Relaxed structures from a DFT study of an O vacancy holding one H in amorphous In-Ga-Zn oxide (In:Ga:Zn = 1:2:1)

They can include metastable forms and reference structures, such as a clean host or a free molecule. Learned potentials proposed many of the starting structures, and made any amorphous part.

A periodic cell (Ga36HIn18O98Zn18, charge +1), relaxed in r2SCAN:
171
Lattice="12.9293 0 0 0 12.9293 0 0 0 12.9293" pbc="T T T"
O 11.409 5.946 0.007
Zn 4.918 2.271 0.056
O 7.42 6.276 0.08
In 5.674 5.272 0.439
Zn 12.57 7.489 0.434
Ga 4.766 12.442 0.398
Ga 7.846 11.917 0.538
In 9.074 2.246 0.577
In 9.401 6.046 0.618
Ga 2.449 10.828 0.594
O 0.901 3.966 0.725
O 4.484 7.309 0.694
In 5.202 9.311 0.761
O 0.602 0.629 1.033
O 11.505 9.079 0.982
O 3.695 4.616 1.074
O 9.208 8.046 1.347
Ga 11.906 1.459 1.364
O 5.12 0.963 1.481
O 1.138 7.836 1.507
O 10.195 0.869 1.619
In 2.707 6.59 1.552
O 4.082 11.021 1.584
O 1.218 10.834 1.923
O 7.449 12.295 2.339
O 7.807 2.29 2.397
O 6.11 4.761 2.419
O 9.209 5.003 2.456
Ga 0.809 12.532 2.537
Ga 0.886 3.598 2.601
Ga 10.544 8.872 2.577
O 6.098 8.967 2.573
Zn 7.836 8.257 2.684
O 12.312 2.531 2.816
Zn 0.605 9.175 2.762
Ga 6.223 0.972 2.998
Ga 7.699 4.058 3.003
O 2.483 2.844 3.226
In 4.173 4.236 3.215
O 9.058 9.787 3.223
Zn 9.251 1.042 3.276
O 12.185 12.86 3.433
O 11.081 7.245 3.469
Zn 3.654 11.481 3.454
O 0.516 5.104 3.553
O 3.359 6.173 3.554
Ga 8.153 11.245 3.743
O 5.002 2.417 3.796
O 11.841 9.667 3.792
O 2.145 12.799 3.788
Ga 9.749 6.043 3.898
Ga 3.339 1.394 4.127
O 4.744 12.925 4.096
O 8.329 7.142 4.216
Ga 5.593 9.383 4.302
O 3.814 9.827 4.406
Ga 11.894 1.634 4.535
O 1 8.172 4.461
O 9.435 12.335 4.471
O 7.103 1.037 4.741
O 6.671 10.798 4.75
O 10.094 1.991 4.773
O 7.702 4.101 4.836
In 11.419 11.446 4.8
Ga 12.059 7.964 4.927
Zn 12.098 4.685 5.028
In 1.687 6.105 4.997
Zn 4.684 6.601 5.119
O 10.238 5.012 5.3
O 5.992 7.925 5.342
O 4.833 4.68 5.446
In 6.089 2.956 5.519
O 12.788 2.965 5.451
In 2.321 9.244 5.719
Zn 1.294 12.645 5.76
O 2.545 1.438 5.932
O 12.695 6.373 5.933
Ga 7.749 7.559 5.884
O 0.805 10.734 5.926
In 5.976 12.469 5.855
O 12.347 0.383 5.961
In 8.82 0.952 6.084
O 3.115 7.256 6.231
O 2.093 4.435 6.294
Ga 8.791 4.415 6.341
O 11.005 8.284 6.426
Ga 1.315 2.822 6.51
O 10.793 11.356 6.751
O 5.062 1.627 6.917
O 8.067 6.086 6.989
O 8.119 9.027 6.956
O 4.395 11.92 7.03
O 7.739 12.369 7.022
O 7.567 2.711 7.1
Zn 3.727 4.884 7.058
Ga 11.386 0.002 7.54
Ga 3.533 0.588 7.46
In 10.09 9.668 7.706
O 9.989 1.178 7.845
In 12.237 7.174 7.836
O 2.529 9.423 7.844
O 1.889 12.541 7.765
O 9.6 4.307 8.056
O 5.059 8.639 8.129
In 0.761 10.711 8.099
O 0.862 2.411 8.249
Ga 3.327 7.604 8.208
Zn 4.313 10.424 8.169
Ga 6.25 2.087 8.307
Ga 6.853 8.923 8.339
O 4.151 5.919 8.524
O 1.262 6.877 8.526
Ga 8.845 6.102 8.714
O 12.145 9.257 8.651
Ga 7.86 11.979 8.806
Ga 9.833 2.718 8.933
O 12.516 12.458 8.877
Ga 1.088 0.747 9.075
O 6.443 0.498 9.182
O 10.607 6.686 9.17
O 6.721 10.568 9.223
O 9.497 10.967 9.199
O 3.142 1.123 9.308
O 7.882 7.756 9.313
O 5.282 3.238 9.398
Zn 5.527 5.147 9.606
Zn 0.155 3.381 9.827
O 11.329 2.416 9.928
Zn 3.467 2.892 10.135
O 7.661 5.356 10.066
O 4.045 10.884 10.132
H 9.057 0.677 10.162
O 8.361 2.559 10.161
O 3.124 7.922 10.246
O 1.113 10.357 10.3
In 1.353 6.198 10.441
O 8.594 12.803 10.441
Ga 12.495 9.367 10.481
O 1.991 4.111 10.577
Zn 3.797 12.746 10.559
O 12.404 5.042 10.704
Ga 2.75 9.686 10.7
O 0.624 1.181 10.865
Zn 5.868 10.433 10.919
Ga 10.168 11.647 10.936
Ga 11.18 6.541 10.994
Ga 11.632 0.981 11.133
In 6.917 1.204 11.075
In 7.359 7.29 11.239
O 12.714 7.69 11.234
Ga 7.891 3.996 11.264
O 5.247 5.917 11.347
O 11.104 10.076 11.364
Ga 4.066 7.269 11.739
O 9.636 7.542 11.701
O 5.746 8.641 11.69
O 5.089 0.572 11.759
O 3.164 2.504 12.221
O 6.44 3.311 12.264
O 2.425 6.156 12.266
Zn 1.767 1.084 12.456
Zn 12.144 4.143 12.546
O 3.062 9.444 12.517
O 9.197 4.071 12.555
Ga 2.402 4.199 12.556
O 9.054 10.832 12.585
O 2.914 12.36 12.56
O 11.478 2.288 12.671
Ga 10.04 9.176 12.71
O 7.871 0.716 12.833
O 6.152 11.181 12.81

A periodic cell (Ga36HIn18O98Zn18, charge +1), relaxed in HSE06:
171
Lattice="12.9293 0 0 0 12.9293 0 0 0 12.9293" pbc="T T T"
Zn 4.917 2.259 0.047
O 11.388 5.949 0
O 7.433 6.243 0.064
In 5.678 5.274 0.437
Zn 12.564 7.497 0.43
Ga 4.771 12.438 0.398
Ga 7.843 11.911 0.529
In 9.009 2.249 0.604
In 9.4 6.043 0.63
Ga 2.458 10.829 0.595
O 0.912 3.998 0.743
O 4.477 7.318 0.691
In 5.204 9.31 0.764
O 0.591 0.613 1.03
O 11.491 9.077 0.985
O 3.703 4.63 1.064
Ga 11.91 1.475 1.348
O 9.209 8.028 1.361
O 5.122 0.956 1.479
In 2.713 6.59 1.542
O 1.13 7.803 1.523
O 10.191 0.928 1.613
O 4.086 11.012 1.582
O 1.228 10.828 1.923
O 7.451 12.301 2.327
O 7.784 2.301 2.412
O 6.097 4.762 2.413
O 9.185 5.021 2.47
Ga 0.796 12.522 2.532
Ga 0.887 3.608 2.612
Ga 10.539 8.863 2.581
O 6.099 8.969 2.57
Zn 7.84 8.257 2.697
O 12.335 2.513 2.818
Zn 0.607 9.165 2.764
Ga 6.203 0.979 3.006
Ga 7.682 4.071 3.016
O 2.486 2.854 3.226
In 4.168 4.236 3.208
O 9.061 9.797 3.211
Zn 9.24 1.04 3.272
O 12.168 12.848 3.417
O 3.338 6.159 3.542
O 11.075 7.251 3.489
Zn 3.645 11.482 3.453
O 0.502 5.093 3.582
Ga 8.135 11.243 3.722
O 4.991 2.421 3.798
O 11.835 9.668 3.798
O 2.133 12.803 3.777
Ga 9.744 6.05 3.909
O 4.732 0.002 4.098
Ga 3.325 1.396 4.128
O 8.338 7.157 4.239
Ga 5.588 9.382 4.298
O 3.816 9.833 4.42
Ga 11.89 1.631 4.531
O 0.997 8.173 4.476
O 9.406 12.335 4.457
O 7.085 1.037 4.744
O 6.661 10.801 4.738
O 10.09 1.968 4.772
O 7.684 4.101 4.845
In 11.364 11.454 4.754
Ga 12.06 7.968 4.941
In 1.674 6.106 4.998
Zn 12.09 4.685 5.065
Zn 4.677 6.598 5.101
O 10.22 5.002 5.298
O 5.993 7.921 5.326
O 4.826 4.679 5.436
In 6.073 2.958 5.519
O 12.77 2.954 5.468
In 2.332 9.226 5.726
In 5.977 12.466 5.844
Zn 1.287 12.625 5.761
O 12.348 0.369 5.934
O 2.538 1.439 5.926
O 12.693 6.38 5.948
Ga 7.741 7.562 5.899
O 0.848 10.711 5.955
In 8.803 0.965 6.083
O 3.116 7.247 6.229
O 2.079 4.438 6.291
Ga 8.776 4.425 6.345
O 11.018 8.286 6.444
Ga 1.311 2.821 6.503
O 10.785 11.358 6.706
O 5.044 1.654 6.92
Zn 3.712 4.902 7.043
O 8.066 6.09 6.999
O 8.135 9.02 6.972
O 4.421 11.942 7.042
O 7.729 12.388 7.021
O 7.548 2.711 7.093
Ga 3.532 0.595 7.455
Ga 11.386 12.921 7.508
In 10.109 9.688 7.687
O 9.998 1.179 7.819
O 2.556 9.409 7.844
O 1.902 12.538 7.763
In 12.229 7.176 7.851
O 9.58 4.295 8.055
O 5.091 8.661 8.116
In 0.783 10.701 8.1
O 0.881 2.41 8.245
Ga 3.39 7.624 8.21
Zn 4.32 10.437 8.172
Ga 6.234 2.094 8.303
Ga 6.88 8.934 8.358
O 4.177 5.934 8.504
O 1.226 6.874 8.556
O 12.149 9.266 8.65
Ga 8.843 6.092 8.724
Ga 7.87 11.989 8.801
O 12.524 12.449 8.833
Ga 9.835 2.706 8.924
Ga 1.084 0.741 9.057
O 6.462 0.517 9.182
O 10.604 6.665 9.179
O 6.753 10.571 9.242
O 9.52 10.987 9.171
O 3.15 1.115 9.302
O 7.865 7.735 9.326
O 5.279 3.239 9.404
Zn 5.525 5.145 9.614
Zn 0.152 3.392 9.807
O 11.339 2.414 9.904
Zn 3.458 2.878 10.139
O 7.677 5.347 10.083
O 4.056 10.88 10.137
H 9.046 0.684 10.193
O 8.385 2.549 10.18
O 3.157 7.929 10.241
O 1.123 10.339 10.287
In 1.343 6.19 10.447
O 8.597 12.795 10.44
Ga 12.493 9.37 10.475
O 1.99 4.113 10.588
Zn 3.814 12.745 10.554
O 12.407 5.049 10.712
Ga 2.76 9.682 10.697
O 0.634 1.144 10.847
Zn 5.875 10.419 10.926
Ga 10.192 11.662 10.912
Ga 11.177 6.547 11
Ga 11.646 0.995 11.123
In 6.923 1.204 11.07
O 12.703 7.698 11.239
Ga 7.905 3.988 11.275
In 7.371 7.284 11.25
O 5.253 5.918 11.356
O 11.111 10.09 11.362
Ga 4.068 7.263 11.739
O 9.633 7.56 11.707
O 5.772 8.635 11.713
O 5.103 0.567 11.758
O 3.156 2.503 12.23
O 6.448 3.303 12.267
O 2.431 6.16 12.252
Zn 1.759 1.068 12.452
O 3.057 9.448 12.513
O 11.537 2.284 12.646
O 9.192 4.049 12.584
Ga 2.403 4.199 12.557
Zn 12.155 4.153 12.55
O 9.056 10.829 12.593
O 2.927 12.358 12.568
Ga 10.042 9.187 12.705
O 7.87 0.708 12.821
O 6.149 11.177 12.819

A periodic cell (Ga36HIn18O98Zn18, charge +1), relaxed in r2SCAN:
171
Lattice="12.9293 0 0 0 12.9293 0 0 0 12.9293" pbc="T T T"
O 7.869 0.726 0.011
O 7.435 6.351 0.016
O 11.507 5.975 0.128
Ga 4.756 12.497 0.389
In 5.707 5.361 0.493
Zn 12.602 7.553 0.456
In 9.423 5.932 0.56
Ga 2.459 10.884 0.642
In 8.749 2.447 0.695
O 4.477 7.373 0.74
H 9.085 11.137 0.721
Ga 7.791 11.971 0.742
O 1.039 3.956 0.758
In 5.194 9.358 0.767
O 11.437 9.112 0.925
O 0.561 0.728 1.022
O 3.72 4.703 1.141
Ga 11.869 1.563 1.424
O 9.249 7.924 1.374
O 5.104 1.015 1.485
O 1.151 7.923 1.542
O 10.114 1.175 1.609
In 2.71 6.654 1.605
O 4.093 11.023 1.628
O 1.18 10.902 1.929
O 9.209 4.915 2.427
O 7.684 2.348 2.525
O 6.116 4.905 2.512
O 7.329 12.396 2.509
Ga 0.779 12.608 2.51
Ga 0.934 3.636 2.62
Zn 7.823 8.206 2.641
Ga 10.538 8.896 2.563
O 6.14 9.026 2.556
Zn 0.646 9.253 2.805
O 12.328 2.62 2.863
Ga 6.158 1.01 3.05
Ga 7.651 4.133 3.111
In 4.191 4.266 3.236
Zn 9.205 1.056 3.291
O 2.494 2.876 3.268
O 9.025 9.744 3.257
O 12.12 0.01 3.368
O 11.121 7.257 3.419
Zn 3.62 11.5 3.462
O 0.558 5.148 3.559
O 3.362 6.194 3.597
Ga 9.805 6.033 3.806
O 11.835 9.701 3.771
Ga 8.117 11.221 3.774
O 2.102 12.836 3.783
O 4.993 2.453 3.852
O 4.688 0.023 4.126
Ga 3.324 1.421 4.135
O 8.319 7.038 4.135
Ga 5.577 9.38 4.279
O 3.804 9.844 4.416
Ga 11.866 1.69 4.549
O 1.03 8.211 4.469
O 9.411 12.334 4.459
O 7.046 1.064 4.82
O 10.062 1.995 4.796
O 6.641 10.783 4.788
In 11.407 11.505 4.753
O 7.713 4.079 4.931
Ga 12.113 7.944 4.868
Zn 12.141 4.717 5.006
In 1.722 6.124 5.032
O 10.28 5.032 5.237
Zn 4.661 6.589 5.153
O 5.986 7.883 5.249
O 12.76 2.994 5.505
O 4.844 4.684 5.511
In 6.083 2.952 5.608
Zn 1.288 12.644 5.742
Ga 7.718 7.478 5.791
In 2.339 9.273 5.762
O 12.348 0.398 5.924
O 2.523 1.455 5.924
O 12.737 6.383 5.929
O 0.807 10.746 5.948
In 5.932 12.462 5.853
In 8.771 0.97 6.113
O 2.111 4.456 6.336
Ga 8.877 4.466 6.324
O 3.108 7.281 6.259
O 11.018 8.202 6.329
Ga 1.331 2.845 6.49
O 10.829 11.378 6.731
O 8.052 8.966 6.814
O 5.015 1.682 6.986
O 8.098 6.085 6.968
O 7.689 12.368 7.019
Zn 3.751 4.876 7.124
O 4.371 11.937 7.061
O 7.55 2.615 7.207
Ga 3.505 0.619 7.432
In 10.053 9.6 7.407
Ga 11.417 0.029 7.529
O 9.989 1.151 7.834
In 12.244 7.196 7.825
O 1.864 12.572 7.756
O 2.519 9.447 7.886
O 5.043 8.595 8.027
O 9.572 4.274 8.051
In 0.742 10.736 8.123
Ga 3.347 7.625 8.216
Zn 4.358 10.415 8.211
O 0.897 2.459 8.252
Ga 6.845 8.874 8.252
Ga 6.208 2.092 8.399
O 1.241 6.846 8.529
O 4.143 5.939 8.577
O 12.083 9.289 8.621
Ga 8.815 6.096 8.727
Ga 7.706 11.891 8.756
Ga 9.707 2.652 8.905
O 9.137 10.543 8.891
O 12.509 12.553 8.918
Ga 1.139 0.779 9.082
O 10.627 6.629 9.117
O 6.503 10.508 9.13
O 6.278 0.423 9.222
O 3.165 1.18 9.272
O 7.868 7.741 9.269
O 5.317 3.287 9.476
Zn 0.31 3.716 9.563
Zn 5.553 5.233 9.671
O 11.35 2.608 9.772
O 7.607 5.364 10.054
O 8.293 2.504 10.166
Zn 3.507 2.95 10.158
O 4.03 10.946 10.155
Zn 4.317 12.869 10.207
O 3.092 7.974 10.275
O 1.031 10.377 10.311
In 1.433 6.346 10.488
Ga 12.368 9.438 10.47
O 8.46 12.284 10.479
O 2.062 4.214 10.57
O 12.499 5.071 10.734
Ga 2.705 9.771 10.722
Ga 9.285 10.647 10.684
O 0.776 1.186 10.906
Ga 11.257 6.48 10.927
In 7.207 0.896 11.047
Zn 5.859 10.402 10.951
Ga 12.011 1.721 11.144
Ga 7.839 3.999 11.233
O 12.675 7.757 11.217
In 7.523 7.576 11.297
O 5.003 5.746 11.445
O 10.906 10.09 11.356
O 5.23 0.609 11.747
O 9.741 7.253 11.671
O 5.629 8.601 11.661
Ga 4.091 7.307 11.763
O 8.378 9.525 11.86
O 3.274 2.587 12.22
O 9.262 4.057 12.434
O 2.364 6.232 12.356
O 6.613 3.419 12.542
O 3.018 9.513 12.527
Zn 1.921 1.157 12.557
Ga 2.529 4.288 12.568
O 11.627 2.469 12.715
Zn 12.349 4.323 12.68
Ga 9.974 8.888 12.697
O 2.937 12.442 12.704
Zn 5.076 2.284 12.901
O 6.156 11.212 12.853

A periodic cell (Ga36HIn18O98Zn18, charge +1), relaxed in HSE06:
171
Lattice="12.9293 0 0 0 12.9293 0 0 0 12.9293" pbc="T T T"
O 7.436 6.357 0.016
O 11.49 5.978 0.14
Ga 4.761 12.494 0.386
In 5.713 5.361 0.483
Zn 12.594 7.558 0.459
In 9.416 5.94 0.567
Ga 2.466 10.877 0.635
In 8.737 2.437 0.704
O 4.468 7.387 0.743
H 9.081 11.146 0.719
Ga 7.784 11.981 0.74
O 1.043 3.984 0.775
In 5.199 9.357 0.779
O 11.433 9.121 0.93
O 0.551 0.709 1.02
O 3.727 4.716 1.131
Ga 11.872 1.556 1.425
O 9.252 7.93 1.375
O 5.112 1.007 1.477
O 10.114 1.196 1.613
In 2.717 6.652 1.595
O 1.145 7.889 1.561
O 4.093 11.009 1.622
O 1.196 10.894 1.93
O 9.188 4.948 2.438
O 7.681 2.36 2.526
O 6.107 4.896 2.5
O 7.319 12.405 2.502
Ga 0.773 12.593 2.507
Ga 0.935 3.639 2.63
Ga 10.54 8.902 2.565
O 6.142 9.028 2.56
Zn 7.835 8.219 2.652
Zn 0.648 9.242 2.807
O 12.348 2.598 2.868
Ga 6.145 1.014 3.051
Ga 7.643 4.143 3.115
In 4.189 4.261 3.223
O 9.031 9.769 3.239
Zn 9.199 1.07 3.293
O 2.5 2.878 3.261
O 11.116 7.275 3.434
O 12.111 12.928 3.353
Zn 3.616 11.498 3.459
O 0.549 5.131 3.586
O 3.342 6.175 3.587
Ga 9.801 6.052 3.813
O 11.833 9.711 3.779
Ga 8.104 11.229 3.758
O 2.095 12.834 3.776
O 4.985 2.453 3.85
O 4.68 0.027 4.125
Ga 3.313 1.42 4.136
O 8.328 7.064 4.156
Ga 5.576 9.38 4.281
O 3.81 9.851 4.436
O 9.386 12.342 4.447
O 1.03 8.213 4.484
Ga 11.864 1.686 4.55
In 11.352 11.517 4.714
O 7.032 1.066 4.822
O 10.062 1.977 4.806
O 6.639 10.786 4.781
O 7.706 4.075 4.935
Ga 12.115 7.949 4.881
Zn 12.136 4.714 5.035
In 1.711 6.122 5.035
Zn 4.657 6.584 5.123
O 10.269 5.033 5.229
O 5.985 7.879 5.239
O 12.744 2.982 5.524
O 4.845 4.682 5.496
In 6.072 2.954 5.603
Zn 1.283 12.624 5.743
Ga 7.709 7.484 5.806
In 2.352 9.252 5.772
In 5.936 12.459 5.84
O 12.345 0.377 5.899
O 2.512 1.454 5.918
O 12.732 6.39 5.934
O 0.851 10.72 5.983
In 8.751 0.99 6.12
O 2.104 4.454 6.326
Ga 8.872 4.484 6.32
O 3.115 7.269 6.261
O 11.025 8.205 6.343
Ga 1.327 2.845 6.488
O 10.814 11.378 6.696
O 8.069 8.96 6.829
O 4.988 1.717 6.987
O 8.099 6.092 6.977
O 7.682 12.38 7.015
Zn 3.742 4.891 7.104
O 4.397 11.963 7.07
O 7.526 2.602 7.202
Ga 3.501 0.629 7.426
In 10.07 9.613 7.4
Ga 11.415 0.018 7.501
O 9.996 1.15 7.818
In 12.216 7.183 7.834
O 1.874 12.57 7.756
O 2.553 9.424 7.891
O 9.553 4.258 8.041
O 5.089 8.624 8.009
In 0.764 10.724 8.125
Ga 3.443 7.648 8.209
Zn 4.374 10.433 8.212
O 0.906 2.462 8.253
Ga 6.885 8.895 8.275
Ga 6.185 2.094 8.392
O 4.18 5.953 8.551
O 1.16 6.784 8.556
O 12.087 9.292 8.617
Ga 8.804 6.083 8.741
Ga 7.714 11.892 8.747
Ga 9.714 2.644 8.9
O 9.129 10.517 8.885
O 12.515 12.542 8.878
Ga 1.131 0.775 9.067
O 10.612 6.607 9.129
O 6.518 10.519 9.149
O 6.287 0.433 9.22
O 3.164 1.173 9.269
O 7.843 7.72 9.296
O 5.309 3.283 9.482
Zn 0.317 3.738 9.556
Zn 5.556 5.224 9.684
O 11.354 2.602 9.767
O 7.616 5.34 10.059
O 8.318 2.496 10.183
Zn 3.496 2.937 10.166
O 4.034 10.945 10.155
Zn 4.332 12.874 10.198
O 3.109 7.97 10.261
O 1.038 10.36 10.291
In 1.425 6.349 10.497
Ga 12.369 9.435 10.461
O 8.489 12.293 10.45
O 2.061 4.219 10.58
Ga 2.711 9.763 10.708
Ga 9.297 10.651 10.675
O 12.491 5.07 10.757
O 0.763 1.159 10.893
Ga 11.256 6.48 10.935
In 7.226 0.887 11.031
Zn 5.85 10.399 10.961
Ga 12.017 1.732 11.141
Ga 7.847 3.987 11.243
O 12.666 7.762 11.224
In 7.532 7.593 11.319
O 10.914 10.097 11.349
O 5.016 5.769 11.45
O 5.253 0.597 11.742
O 9.744 7.261 11.68
O 5.637 8.608 11.687
Ga 4.09 7.314 11.768
O 8.395 9.534 11.855
O 3.261 2.584 12.227
O 2.373 6.237 12.345
Zn 1.911 1.137 12.547
O 6.595 3.432 12.533
O 9.241 4.05 12.471
O 3.001 9.512 12.512
Ga 2.525 4.289 12.57
O 11.648 2.463 12.716
Zn 12.347 4.331 12.695
Ga 9.981 8.894 12.697
O 2.947 12.436 12.712
O 7.884 0.727 12.92
Zn 5.074 2.272 12.887
O 6.155 11.212 12.864
